Relaxed structures from a DFT study of Si on W's site paired with one W vacancy in W5Si3 (I4/mcm)

They can include metastable forms and reference structures, such as a clean host or a free molecule. Learned potentials proposed many of the starting structures, and made any amorphous part.

A periodic cell (Si49W78), relaxed in r2SCAN:
127
Lattice="9.6182 -9.6182 0 -9.6182 -9.6182 0 9.6182 0 -9.881" pbc="T T T"
W 13.727 -12.27 -9.878
W 11.776 -10.319 -9.878
W 7.456 -8.886 -9.872
W 17.076 -8.919 -9.879
W 5.541 -6.972 -9.872
W 15.127 -6.969 -9.879
Si 8.007 -6.421 -9.864
Si 11.23 -3.197 -9.876
Si 6.415 -11.221 -9.824
Si 3.207 -8.012 -9.824
W 14.427 -9.619 -8.825
W 9.619 -4.808 -8.653
Si 4.805 -14.427 -8.647
W 9.617 -14.429 -8.643
Si 0.001 -9.623 -8.647
Si 9.614 -9.611 -8.645
Si 4.816 -4.813 -8.645
W 4.825 -9.603 -8.468
Si 6.415 -17.631 -7.457
Si 3.133 -11.295 -7.527
Si 12.824 -11.222 -7.456
W 8.893 -17.09 -7.416
W 6.955 -15.153 -7.416
W 2.658 -13.735 -7.415
W 12.279 -13.7 -7.417
Si 7.992 -12.804 -7.388
W 5.498 -12.274 -7.365
W 0.692 -11.77 -7.415
W 10.346 -11.767 -7.417
W 7.487 -10.314 -7.369
W 2.153 -8.93 -7.365
W 11.778 -8.875 -7.419
W 8.884 -7.469 -7.413
W 13.683 -6.971 -7.419
W 4.114 -6.941 -7.369
Si 1.624 -6.436 -7.388
Si 11.22 -6.426 -7.436
W 6.959 -5.543 -7.413
Si 8.001 -3.207 -7.436
W 5.553 -2.65 -7.419
W 7.457 -0.745 -7.419
Si 6.391 -8.036 -7.22
W 14.43 -9.616 -6.267
Si 4.809 -14.454 -6.175
W 9.619 -14.427 -6.181
Si -0.026 -9.619 -6.175
Si 9.646 -9.615 -6.175
Si 4.813 -4.781 -6.175
W 9.621 -4.806 -6.175
Si 4.518 -9.909 -6.088
W 4.093 -12.3 -4.959
Si 6.433 -11.212 -4.998
W 2.128 -10.334 -4.959
Si 3.216 -7.995 -4.998
Si 12.823 -8.011 -4.972
Si 6.417 -1.605 -4.972
W 5.532 -16.59 -4.942
Si 8 -16.046 -4.948
W 2.66 -15.157 -4.926
W 6.959 -13.704 -4.936
Si 1.618 -12.81 -4.944
Si 11.24 -12.806 -4.945
W -0.729 -11.768 -4.926
W 8.908 -11.767 -4.936
W 11.785 -10.338 -4.943
W -2.163 -8.896 -4.942
W 7.493 -8.884 -4.943
W 0.723 -7.469 -4.936
W 10.347 -7.466 -4.935
W 5.544 -6.935 -4.942
Si 8.015 -6.412 -4.936
W 2.66 -5.52 -4.936
W 6.961 -4.08 -4.935
W 4.09 -2.643 -4.943
W 0.006 -14.422 -3.697
Si 4.804 -14.437 -3.705
W -4.808 -9.617 -3.711
Si -0.009 -9.623 -3.705
W 4.818 -9.61 -3.723
Si 9.632 -9.613 -3.706
W 0 -4.81 -3.713
Si 4.815 -4.796 -3.706
W 2.162 -18.501 -2.47
W 4.078 -16.588 -2.465
Si 1.614 -16.036 -2.469
W 2.665 -13.657 -2.463
Si -1.609 -12.814 -2.469
Si 8.008 -12.818 -2.474
W -4.074 -12.265 -2.47
W 5.525 -12.28 -2.502
W 0.77 -11.762 -2.463
W -2.161 -10.35 -2.465
W 7.471 -10.336 -2.501
W 2.148 -8.903 -2.502
Si -3.203 -8.013 -2.459
W -0.732 -7.472 -2.465
W 8.857 -7.471 -2.465
W 4.092 -6.957 -2.501
Si 1.61 -6.42 -2.474
W 6.957 -5.57 -2.465
W -2.663 -5.542 -2.465
W 2.663 -4.078 -2.466
W 0.732 -2.147 -2.466
Si 3.203 -1.607 -2.466
Si 3.304 -11.124 -2.264
Si 6.327 -8.1 -2.268
W 0.002 -14.426 -1.229
Si 4.807 -14.441 -1.235
W -4.809 -9.618 -1.182
Si -0.013 -9.621 -1.235
Si 9.625 -9.613 -1.24
W -0.001 -4.81 -1.24
Si 4.814 -4.803 -1.24
Si 6.347 -11.158 -0.253
Si 3.27 -8.081 -0.253
W 0.727 -17.089 0
Si -1.617 -16.045 -0.011
W 2.658 -15.153 -0.003
W -2.661 -13.7 0
Si 1.619 -12.809 -0.007
W -5.533 -12.274 -0.007
W -0.726 -11.769 -0.003
W -7.465 -10.342 -0.007
W 0.761 -7.478 -0.014
W 2.667 -5.572 -0.02
W -2.668 -4.048 -0.014
W -0.763 -2.142 -0.02

A periodic cell (Si49W78), relaxed in r2SCAN:
127
Lattice="9.6182 -9.6182 0 -9.6182 -9.6182 0 9.6182 0 -9.881" pbc="T T T"
W 4.081 -12.265 -9.872
W 13.725 -12.268 -9.874
W 2.16 -10.349 -9.876
W 11.776 -10.317 -9.88
W 7.455 -8.89 -9.872
W 17.077 -8.916 -9.874
W 5.54 -6.97 -9.876
W 15.126 -6.967 -9.88
Si 8.008 -6.423 -9.868
Si 11.232 -3.199 -9.868
Si 6.409 -11.219 -9.821
Si 3.197 -8.006 -9.835
W 14.425 -9.616 -8.825
W 9.62 -4.811 -8.651
Si 4.802 -14.422 -8.647
W 9.612 -14.421 -8.646
Si -0.002 -9.624 -8.648
Si 9.613 -9.611 -8.647
Si 4.815 -4.808 -8.648
W 4.795 -9.604 -8.481
Si 6.412 -17.631 -7.457
Si 12.822 -11.221 -7.456
W 8.891 -17.088 -7.414
W 6.954 -15.154 -7.425
W 2.659 -13.702 -7.413
W 12.278 -13.7 -7.414
Si 7.991 -12.801 -7.381
W 5.504 -12.286 -7.367
W 0.716 -11.767 -7.413
W 10.345 -11.764 -7.425
W 7.476 -10.313 -7.367
W 2.126 -8.907 -7.386
W 11.775 -8.873 -7.418
W 8.892 -7.468 -7.412
W 13.682 -6.966 -7.418
W 4.098 -6.935 -7.386
Si 1.614 -6.423 -7.395
Si 11.226 -6.417 -7.434
W 6.958 -5.525 -7.413
Si 8.009 -3.2 -7.435
W 5.554 -2.648 -7.418
W 7.457 -0.745 -7.418
Si 3.185 -11.216 -7.317
Si 6.407 -7.994 -7.317
W 14.426 -9.617 -6.267
Si 4.806 -14.452 -6.175
W 9.616 -14.426 -6.18
Si -0.026 -9.619 -6.175
Si 9.643 -9.616 -6.175
Si 4.81 -4.783 -6.175
W 9.618 -4.809 -6.174
Si 5.047 -9.855 -6.101
Si 3.228 -8.038 -5.082
W 4.102 -12.278 -4.961
W 2.137 -10.338 -4.962
W 7.469 -8.912 -4.961
Si 12.82 -8.011 -4.973
W 5.529 -6.947 -4.963
Si 6.417 -1.608 -4.972
W 5.531 -16.593 -4.942
W 2.66 -15.155 -4.933
W 6.96 -13.74 -4.938
Si 1.619 -12.814 -4.94
W -0.727 -11.77 -4.932
W 8.931 -11.77 -4.938
W 11.784 -10.341 -4.942
W -2.164 -8.9 -4.942
W 0.73 -7.469 -4.936
W 10.345 -7.469 -4.933
Si -1.614 -6.439 -4.946
Si 8.005 -6.428 -4.94
W 2.66 -5.539 -4.936
W 6.961 -4.082 -4.932
Si 1.629 -3.196 -4.947
W 4.091 -2.645 -4.942
Si 6.485 -11.294 -4.814
W 0 -14.428 -3.699
Si 4.802 -14.437 -3.706
W -4.808 -9.62 -3.712
Si -0.006 -9.624 -3.709
W 4.793 -9.602 -3.726
Si 9.628 -9.611 -3.706
W 0 -4.809 -3.712
Si 4.815 -4.804 -3.709
W 2.163 -18.505 -2.467
W 4.078 -16.59 -2.467
Si 1.611 -16.038 -2.471
W 2.665 -13.659 -2.47
Si -1.612 -12.816 -2.472
Si 8.01 -12.819 -2.466
W -4.077 -12.268 -2.467
W 5.523 -12.291 -2.479
W 0.77 -11.762 -2.469
W -2.16 -10.351 -2.467
W 7.482 -10.333 -2.479
W 2.153 -8.902 -2.51
Si -3.202 -8.013 -2.463
W -0.731 -7.473 -2.466
W 8.849 -7.474 -2.47
W 4.093 -6.963 -2.51
Si 1.611 -6.42 -2.475
W 6.953 -5.58 -2.469
W -2.662 -5.543 -2.459
W 2.664 -4.078 -2.466
W 0.733 -2.147 -2.459
Si 3.204 -1.607 -2.463
Si 3.302 -11.129 -2.262
Si 6.319 -8.111 -2.262
W -0.002 -14.426 -1.232
Si 4.804 -14.445 -1.234
W -4.811 -9.616 -1.186
Si -0.01 -9.62 -1.239
Si 9.635 -9.613 -1.234
W 0.001 -4.81 -1.238
Si 4.811 -4.799 -1.239
Si 3.269 -8.078 -0.255
Si 6.351 -11.16 -0.237
W 0.719 -17.082 -0.008
Si -1.621 -16.043 -0.011
W 2.654 -15.147 -0.008
W -2.661 -13.7 -0.008
Si 1.615 -12.807 -0.011
W -0.728 -11.767 -0.008
W 0.761 -7.478 -0.015
W 2.669 -5.571 -0.015
W -2.667 -4.051 -0.012
W -0.758 -2.143 -0.012

A periodic cell (Si49W78), relaxed in r2SCAN:
127
Lattice="9.6182 -9.6182 0 -9.6182 -9.6182 0 9.6182 0 -9.881" pbc="T T T"
Si 3.189 -7.997 -9.857
Si 8.001 -6.434 -9.874
W 6.956 -4.101 -9.863
Si 11.218 -3.195 -9.872
W 13.701 -12.27 -9.842
Si 6.409 -11.215 -9.828
W 17.084 -8.856 -9.831
Si 4.8 -14.452 -8.67
W 9.609 -14.408 -8.653
Si 9.633 -9.614 -8.667
W 14.439 -9.614 -8.674
Si 4.807 -4.794 -8.661
Si -0.013 -9.628 -8.649
W 9.624 -4.824 -8.645
W 4.779 -9.59 -8.481
W 5.507 -12.338 -7.478
W 7.52 -10.307 -7.462
Si 6.419 -17.625 -7.398
W 8.899 -17.082 -7.404
W 6.958 -15.165 -7.441
W 2.658 -13.685 -7.433
W 12.269 -13.695 -7.4
Si 7.989 -12.797 -7.372
W 0.728 -11.771 -7.413
W 10.344 -11.765 -7.419
Si 12.816 -11.233 -7.447
W 2.115 -8.905 -7.424
W 11.773 -8.896 -7.417
W 8.879 -7.477 -7.42
W 13.699 -6.969 -7.424
W 4.088 -6.918 -7.426
Si 1.614 -6.411 -7.429
Si 11.238 -6.423 -7.396
W 6.955 -5.545 -7.412
Si 8.005 -3.201 -7.426
W 5.543 -2.648 -7.395
W 7.45 -0.738 -7.43
Si 3.205 -11.195 -7.268
Si 6.372 -8.014 -7.268
Si 4.802 -14.45 -6.184
W 9.614 -14.434 -6.182
Si 5.363 -10.185 -6.16
Si -0.034 -9.621 -6.178
Si 9.632 -9.626 -6.18
W 14.414 -9.619 -6.173
Si 4.805 -4.778 -6.18
W 9.613 -4.813 -6.176
Si 3.251 -8.056 -5.192
W 6.959 -13.774 -4.989
W 4.127 -12.283 -4.997
W 2.121 -10.309 -4.96
W 7.448 -8.979 -4.979
W 5.502 -6.927 -4.962
Si 7.995 -6.456 -4.959
Si 3.191 -17.622 -4.916
W 5.522 -16.579 -4.93
W 2.678 -15.145 -4.938
Si 1.625 -12.805 -4.95
Si 11.218 -12.81 -4.946
W -0.731 -11.769 -4.935
W 8.865 -11.766 -4.933
W 11.766 -10.344 -4.928
W -2.166 -8.896 -4.927
W 0.753 -7.465 -4.948
W 10.339 -7.479 -4.946
Si -1.606 -6.456 -4.924
W 2.653 -5.553 -4.936
W 6.964 -4.087 -4.94
W 4.073 -2.647 -4.929
Si 6.416 -1.612 -4.937
Si 6.428 -11.475 -4.232
W 4.791 -9.585 -3.881
W 0.004 -14.438 -3.709
Si 4.851 -14.345 -3.683
W -4.814 -9.622 -3.669
Si 0 -9.612 -3.707
Si 9.604 -9.626 -3.7
W -0.028 -4.792 -3.706
Si 4.801 -4.801 -3.707
Si 6.411 -7.989 -2.551
W 2.152 -18.503 -2.462
W 4.084 -16.564 -2.463
Si 1.629 -16.035 -2.472
W 2.687 -13.669 -2.486
Si -1.599 -12.809 -2.476
Si 7.874 -12.787 -2.45
W -4.081 -12.267 -2.467
W 0.771 -11.756 -2.485
Si 3.368 -11.288 -2.507
W -2.154 -10.352 -2.466
W 2.175 -8.927 -2.48
Si -3.205 -7.998 -2.452
W -0.717 -7.481 -2.47
W 8.889 -7.475 -2.476
W 4.069 -6.96 -2.474
Si 1.604 -6.427 -2.498
W -2.66 -5.517 -2.462
W 6.964 -5.53 -2.479
W 2.648 -4.08 -2.472
W 0.686 -2.163 -2.467
Si 3.179 -1.61 -2.452
W 7.478 -10.284 -2.381
Si 4.851 -14.31 -1.271
W 4.838 -9.598 -1.301
W 0.012 -14.426 -1.246
W -4.816 -9.617 -1.163
Si 0.004 -9.619 -1.247
Si 9.627 -9.612 -1.218
W -0.015 -4.806 -1.237
Si 4.807 -4.809 -1.247
Si 6.395 -11.24 -0.103
W 0.725 -17.076 0.001
Si -1.61 -16.027 -0.017
W 2.673 -15.131 -0.024
W -2.655 -13.695 -0.023
Si 1.62 -12.801 -0.021
W -5.547 -12.274 -0.017
W -0.723 -11.771 -0.027
W -7.469 -10.354 -0.004
W 2.156 -10.335 -0.019
W -2.158 -8.884 -0.021
Si 3.203 -8.014 -0.029
W 0.734 -7.466 -0.001
W 5.538 -6.965 -0.02
W -4.097 -6.946 -0.018
W 2.653 -5.546 -0.015
W -0.753 -2.158 -0.007

A periodic cell (Si49W78), relaxed in r2SCAN:
127
Lattice="9.6182 -9.6182 0 -9.6182 -9.6182 0 9.6182 0 -9.881" pbc="T T T"
Si 7.995 -16.046 -9.872
W 12.271 -15.157 -9.877
W 6.954 -13.7 -9.872
W 8.881 -11.771 -9.879
W 2.157 -10.352 -9.869
W 17.077 -8.931 -9.86
W 5.535 -6.971 -9.87
W 15.13 -6.959 -9.863
Si 11.23 -3.197 -9.874
W 13.736 -12.288 -9.84
Si 6.41 -11.237 -9.834
W 11.758 -10.321 -9.849
W 14.44 -9.629 -8.836
W 9.611 -4.816 -8.658
Si 4.808 -14.412 -8.63
W 9.605 -14.419 -8.64
Si 0.005 -9.636 -8.643
W 4.807 -9.607 -8.613
Si 9.604 -9.615 -8.643
Si 4.816 -4.823 -8.646
Si 6.417 -17.635 -7.451
Si 12.823 -11.223 -7.461
W 8.884 -17.089 -7.413
W 6.939 -15.149 -7.398
W 2.651 -13.738 -7.438
W 12.279 -13.697 -7.413
Si 7.969 -12.798 -7.378
W 0.745 -11.786 -7.403
W 10.343 -11.776 -7.422
Si 3.173 -11.211 -7.444
W 7.461 -10.334 -7.391
W 2.15 -8.861 -7.412
W 11.773 -8.875 -7.408
Si 6.419 -8.002 -7.384
W 8.886 -7.465 -7.422
W 4.082 -6.96 -7.405
W 13.695 -6.964 -7.421
Si 1.609 -6.414 -7.409
Si 11.221 -6.433 -7.433
W 6.965 -5.528 -7.417
Si 8.015 -3.2 -7.441
W 5.555 -2.662 -7.405
W 7.471 -0.751 -7.41
W 5.446 -12.261 -7.275
W 14.432 -9.625 -6.286
Si 4.757 -14.391 -6.154
W 9.615 -14.428 -6.177
Si 0.009 -9.63 -6.181
Si 9.624 -9.617 -6.179
Si 4.81 -4.81 -6.178
W 9.624 -4.808 -6.178
W 4.805 -9.587 -6.084
W 5.539 -16.579 -4.955
W 2.15 -10.357 -4.966
W 11.786 -10.344 -4.956
W -2.151 -8.896 -4.954
Si 12.826 -8.007 -4.987
Si 1.633 -3.198 -4.952
W 4.099 -2.65 -4.953
Si 6.435 -1.607 -4.984
Si 7.993 -16.04 -4.947
W 2.651 -15.152 -4.942
W 6.959 -13.682 -4.936
Si 1.7 -12.822 -4.921
W -0.709 -11.793 -4.94
Si 4.173 -11.833 -4.886
W 8.946 -11.773 -4.939
Si 6.496 -11.202 -4.91
W 7.475 -8.858 -4.944
Si 3.195 -8.004 -4.889
W 0.718 -7.472 -4.941
W 10.333 -7.478 -4.94
W 5.553 -6.955 -4.943
Si 8.013 -6.405 -4.916
W 2.659 -5.53 -4.941
W 6.96 -4.083 -4.939
W 0.005 -14.424 -3.699
Si 4.76 -14.405 -3.73
W -4.806 -9.625 -3.749
Si 0.01 -9.636 -3.714
Si 9.637 -9.612 -3.711
W 0.002 -4.809 -3.71
Si 4.816 -4.802 -3.708
W 4.796 -9.611 -3.52
W 5.429 -12.267 -2.602
W 2.164 -18.507 -2.485
W 4.092 -16.593 -2.473
Si 1.605 -16.055 -2.483
Si -1.607 -12.813 -2.47
Si 7.974 -12.802 -2.491
W -4.08 -12.271 -2.48
W 0.782 -11.772 -2.486
W -2.151 -10.354 -2.481
W 7.485 -10.309 -2.505
W 2.16 -8.901 -2.481
Si -3.194 -8.013 -2.489
W -0.729 -7.476 -2.473
W 8.854 -7.476 -2.455
W 4.102 -6.954 -2.483
Si 1.609 -6.421 -2.459
W 6.956 -5.56 -2.461
W -2.675 -5.537 -2.484
W 2.662 -4.082 -2.471
W 0.73 -2.155 -2.46
Si 3.2 -1.61 -2.474
W 2.662 -13.712 -2.443
Si 3.247 -11.15 -2.155
Si 6.349 -8.078 -2.227
W -0.006 -14.432 -1.228
Si 4.812 -14.44 -1.245
W -4.8 -9.625 -1.238
Si -0.013 -9.63 -1.239
Si 9.633 -9.622 -1.236
W -0.009 -4.802 -1.245
Si 4.81 -4.798 -1.231
Si 6.335 -11.173 -0.313
Si 3.266 -8.076 -0.227
W 0.715 -17.091 -0.002
Si 1.615 -12.811 -0.012
W -5.528 -12.278 -0.006
W -2.158 -8.897 0
Si -6.424 -8.009 -0.013
W 0.748 -7.479 -0.011
Si -1.62 -6.424 -0.014
W 2.659 -5.57 -0.015
W -2.672 -4.051 -0.019
W -0.776 -2.149 -0.02

A periodic cell (Si49W78), relaxed in r2SCAN:
127
Lattice="9.6182 -9.6182 0 -9.6182 -9.6182 0 9.6182 0 -9.881" pbc="T T T"
W 10.346 -17.087 -9.87
Si 7.997 -16.04 -9.868
W 12.277 -15.159 -9.874
W 13.691 -12.273 -9.87
W 10.343 -7.47 -9.879
W 6.966 -4.075 -9.87
Si 6.406 -11.226 -9.781
Si 3.206 -8.007 -9.841
Si 4.813 -14.44 -8.65
W 14.435 -9.619 -8.676
Si 4.816 -4.801 -8.651
W 9.611 -4.823 -8.652
W 9.615 -14.427 -8.646
Si -0.008 -9.625 -8.647
Si 9.623 -9.62 -8.65
W 4.813 -9.581 -8.453
Si 3.098 -11.364 -7.678
W 2.646 -13.792 -7.454
Si 6.423 -17.622 -7.401
W 8.887 -17.09 -7.407
W 6.94 -15.144 -7.397
W 12.275 -13.696 -7.41
Si 8 -12.806 -7.378
W 5.515 -12.285 -7.433
W 0.694 -11.784 -7.399
W 10.351 -11.768 -7.416
Si 12.819 -11.226 -7.422
W 7.495 -10.318 -7.388
W 2.155 -8.93 -7.408
W 11.782 -8.897 -7.415
W 8.854 -7.473 -7.424
W 13.718 -6.954 -7.406
W 4.112 -6.923 -7.409
Si 11.219 -6.461 -7.401
Si 1.618 -6.437 -7.399
W 6.957 -5.564 -7.405
Si 7.995 -3.205 -7.417
W 5.535 -2.647 -7.416
W 7.46 -0.728 -7.414
Si 6.356 -8.07 -7.154
W 9.618 -14.433 -6.176
Si -0.017 -9.624 -6.176
Si 9.649 -9.615 -6.176
W 14.429 -9.617 -6.17
Si 4.811 -4.78 -6.175
W 9.635 -4.803 -6.177
Si 4.762 -14.322 -6.143
Si 4.4 -10.316 -6.11
Si 3.246 -8.002 -5.139
Si 1.746 -12.781 -4.977
Si 6.317 -11.268 -4.99
Si 3.205 -17.608 -4.928
W 5.531 -16.556 -4.936
Si 7.992 -16.038 -4.941
W 2.663 -15.127 -4.928
W 6.944 -13.673 -4.938
W -0.703 -11.784 -4.926
W 8.892 -11.755 -4.941
Si -3.185 -11.225 -4.928
W 2.116 -10.294 -4.945
W 11.784 -10.344 -4.93
W -2.155 -8.885 -4.93
W 7.502 -8.921 -4.933
W 0.742 -7.473 -4.937
W 10.337 -7.479 -4.943
W 5.535 -6.93 -4.926
Si 8.023 -6.414 -4.945
W 2.66 -5.536 -4.942
W 6.958 -4.083 -4.942
Si 1.612 -3.193 -4.938
W 4.087 -2.642 -4.93
W 4.806 -9.553 -3.857
W 0.029 -14.404 -3.707
Si 4.773 -14.31 -3.733
W -4.804 -9.616 -3.665
Si 0.006 -9.621 -3.694
Si 9.634 -9.616 -3.698
W -0.004 -4.812 -3.712
Si 4.806 -4.797 -3.701
Si 3.243 -11.228 -2.643
W 2.163 -18.498 -2.47
W 4.101 -16.562 -2.47
Si 1.623 -16.047 -2.473
Si -1.598 -12.806 -2.455
Si 8.007 -12.809 -2.497
W -4.067 -12.269 -2.469
W 0.763 -11.775 -2.476
W -2.148 -10.348 -2.462
W 7.469 -10.34 -2.468
Si -3.198 -8.005 -2.455
Si 6.425 -8.003 -2.499
W -0.732 -7.469 -2.471
W 8.898 -7.456 -2.454
W 4.078 -6.959 -2.473
Si 1.61 -6.423 -2.489
W -2.674 -5.526 -2.479
W 6.971 -5.531 -2.475
W 2.656 -4.078 -2.476
W 0.729 -2.147 -2.469
Si 3.202 -1.605 -2.455
W 2.669 -13.71 -2.443
W 5.544 -12.269 -2.429
W 2.158 -8.883 -2.445
W 4.799 -9.616 -1.3
W 0 -14.436 -1.234
Si 4.817 -14.423 -1.237
W -4.802 -9.618 -1.151
Si 0.003 -9.625 -1.235
Si 9.615 -9.611 -1.237
W -0.004 -4.811 -1.24
Si 4.816 -4.823 -1.244
W -5.534 -12.293 -0.056
W -2.655 -13.695 -0.009
Si 1.613 -12.815 -0.012
W -0.731 -11.772 0
Si 6.415 -11.234 -0.045
W 2.161 -10.354 -0.024
W -7.475 -10.34 -0.023
W -2.159 -8.897 -0.001
W 7.463 -8.895 -0.004
Si 3.199 -8.011 -0.005
W -4.078 -6.963 -0.001
W 5.534 -6.967 -0.013
Si -1.624 -6.426 -0.003
W 2.652 -5.554 -0.028
Si 1.609 -3.202 -0.001
W -0.732 -2.153 -0.011

A periodic cell (Si49W78), relaxed in r2SCAN:
127
Lattice="9.6182 -9.6182 0 -9.6182 -9.6182 0 9.6182 0 -9.881" pbc="T T T"
Si 7.994 -16.037 -9.873
W 13.686 -12.271 -9.872
W 2.154 -10.34 -9.878
Si 3.191 -7.993 -9.863
W 5.542 -6.973 -9.859
W 6.958 -4.068 -9.855
Si 6.405 -11.213 -9.816
Si 11.234 -3.193 -9.844
Si 4.802 -14.446 -8.659
W 9.61 -14.403 -8.654
Si -0.016 -9.627 -8.655
Si 9.626 -9.618 -8.657
W 14.426 -9.614 -8.68
Si 4.811 -4.8 -8.649
W 9.619 -4.819 -8.643
W 4.767 -9.59 -8.487
W 6.957 -15.155 -7.482
W 5.481 -12.323 -7.465
W 10.362 -11.77 -7.454
Si 6.419 -17.621 -7.41
W 8.891 -17.085 -7.419
W 2.674 -13.707 -7.404
W 12.28 -13.702 -7.411
W 0.723 -11.77 -7.407
Si 12.82 -11.223 -7.42
W 7.503 -10.343 -7.421
W 2.115 -8.891 -7.42
W 11.774 -8.892 -7.415
W 8.876 -7.481 -7.409
W 4.076 -6.925 -7.409
W 13.714 -6.947 -7.405
Si 1.594 -6.41 -7.399
Si 11.235 -6.428 -7.396
W 6.957 -5.539 -7.41
Si 8.005 -3.193 -7.417
W 5.536 -2.645 -7.415
W 7.456 -0.72 -7.414
Si 7.968 -12.825 -7.278
Si 3.178 -11.197 -7.273
Si 6.384 -8.015 -7.287
W 9.618 -14.397 -6.178
Si 5.257 -10.085 -6.175
Si -0.033 -9.61 -6.177
Si 9.633 -9.637 -6.18
W 14.423 -9.609 -6.172
Si 4.81 -4.783 -6.175
W 9.612 -4.815 -6.174
Si 4.923 -14.406 -6.148
Si 3.233 -8.058 -5.147
Si 1.633 -12.814 -4.959
W 4.144 -12.279 -4.962
W 2.101 -10.309 -4.961
W 7.446 -8.996 -4.956
W 5.509 -6.938 -4.962
Si 7.994 -6.46 -4.958
Si 3.199 -17.611 -4.933
W 5.554 -16.559 -4.93
Si 7.924 -15.864 -4.942
W 2.683 -15.149 -4.944
W -0.736 -11.764 -4.94
W 8.959 -11.796 -4.945
Si -3.191 -11.209 -4.932
W 11.772 -10.354 -4.932
W -2.149 -8.848 -4.93
W 10.346 -7.48 -4.945
W 0.684 -7.445 -4.94
W 2.659 -5.56 -4.938
W 6.965 -4.079 -4.939
Si 1.661 -3.206 -4.937
W 4.107 -2.642 -4.931
Si 6.54 -11.565 -4.709
W 4.804 -9.622 -3.87
W -0.004 -14.433 -3.709
Si 4.924 -14.387 -3.727
W -4.812 -9.61 -3.675
Si -0.005 -9.609 -3.705
Si 9.616 -9.637 -3.704
W -0.001 -4.779 -3.707
Si 4.809 -4.809 -3.706
Si 7.975 -12.833 -2.572
W 2.151 -18.507 -2.465
W 4.093 -16.566 -2.473
Si 1.616 -16.045 -2.488
W 2.676 -13.711 -2.487
Si -1.612 -12.813 -2.47
W -4.079 -12.269 -2.465
W 0.729 -11.773 -2.483
Si 3.184 -11.221 -2.545
W 7.465 -10.363 -2.461
W -2.154 -10.345 -2.467
W 2.157 -8.88 -2.471
Si -3.197 -8.006 -2.461
Si 6.412 -8.024 -2.521
W -0.727 -7.467 -2.462
W 8.882 -7.48 -2.484
W 4.07 -6.969 -2.485
Si 1.602 -6.416 -2.492
W 6.961 -5.545 -2.481
W 2.663 -4.083 -2.469
Si 3.202 -1.606 -2.454
W 5.489 -12.286 -2.393
W -2.66 -5.539 -2.401
W 0.74 -2.157 -2.434
W 4.794 -9.615 -1.303
W -0.001 -14.436 -1.242
Si 4.801 -14.448 -1.226
W -4.813 -9.613 -1.168
Si -0.002 -9.624 -1.239
Si 9.618 -9.618 -1.234
W 0.001 -4.793 -1.231
Si 4.809 -4.812 -1.242
W 0.714 -17.082 -0.012
W 2.649 -15.146 -0.003
W -2.657 -13.688 -0.039
Si 1.612 -12.807 -0.032
W -5.541 -12.269 -0.008
W -0.737 -11.777 -0.001
Si 6.415 -11.223 -0.019
W 2.156 -10.339 -0.022
W -2.158 -8.892 0.001
W 7.459 -8.888 -0.01
Si 3.199 -8 -0.006
W 0.726 -7.469 0.001
W 5.536 -6.972 -0.034
Si -1.619 -6.42 -0.005
W 2.657 -5.538 -0.007
W -0.736 -2.158 -0.013
